Relaxed surfaces of C3V4Pd2 (P-3m1)

Miller indices refer to the conventional cell with roughly a = 2.9 Å, c = 13.6 Å. A slab's termination, or an adsorbate's site, needn't be the most stable one. Unless it was free, the lattice is the bulk crystal's, which may come from another functional.

A (0001) slab (3 C, 2 Pd and 4 V atoms), relaxed in RPBE:
9
Lattice="2.9192 0 0 -1.4596 2.5281 0 0 0 25.9248" pbc="T T F"
Pd 0 1.685 7.308
V 0 0 9.413
C 0 1.685 10.484
V 1.46 0.843 11.721
C 0 0 12.962
V 0 1.685 14.204
C 1.46 0.843 15.441
V 0 0 16.512
Pd 1.46 0.843 18.617

A (0001) slab with CO added as an adsorbate (10 C, 1 O, 6 Pd and 12 V atoms), relaxed in RPBE with the first 18 atoms held:
29
Lattice="0 5.0562 0 -4.3788 2.5281 0 0 0 25.9248" pbc="T T F"
Pd -2.919 1.685 6.058
Pd 0 1.685 6.058
Pd -1.46 4.214 6.058
V 0 0 8.163
V -1.46 2.528 8.163
V -2.919 5.056 8.163
C -2.919 1.685 9.234
C 0 1.685 9.234
C -1.46 4.214 9.234
V -1.46 0.843 10.471
V -2.919 3.371 10.471
V 0 3.371 10.471
C 0 0 11.712
C -1.46 2.528 11.712
C -2.919 5.056 11.712
V -2.919 1.685 12.954
V 0 1.685 12.954
V -1.46 4.214 12.954
C -1.46 0.843 14.197
C -2.918 3.371 14.197
C -4.378 5.898 14.197
V -1.459 2.528 15.249
V -2.919 5.056 15.249
V -4.378 2.528 15.273
Pd -1.424 0.826 17.449
Pd -2.946 3.354 17.447
Pd -4.374 5.936 17.448
C -4.374 2.528 18.826
O -4.376 2.529 20.005

A (0001) slab with CO added as an adsorbate (10 C, 1 O, 6 Pd and 12 V atoms), relaxed in RPBE with the first 18 atoms held:
29
Lattice="0 5.0562 0 -4.3788 2.5281 0 0 0 25.9248" pbc="T T F"
Pd -2.919 1.685 6.058
Pd 0 1.685 6.058
Pd -1.46 4.214 6.058
V 0 0 8.163
V -1.46 2.528 8.163
V -2.919 5.056 8.163
C -2.919 1.685 9.234
C 0 1.685 9.234
C -1.46 4.214 9.234
V -1.46 0.843 10.471
V -2.919 3.371 10.471
V 0 3.371 10.471
C 0 0 11.712
C -1.46 2.528 11.712
C -2.919 5.056 11.712
V -2.919 1.685 12.954
V 0 1.685 12.954
V -1.46 4.214 12.954
C -1.454 0.839 14.196
C -2.919 3.377 14.196
C -0.005 3.367 14.196
V -4.375 2.526 15.255
V -1.463 2.526 15.255
V -2.919 5.06 15.255
Pd -2.917 3.329 17.44
Pd -4.343 5.916 17.44
Pd -1.492 5.916 17.44
C -2.917 6.739 18.849
O -2.917 6.738 20.026
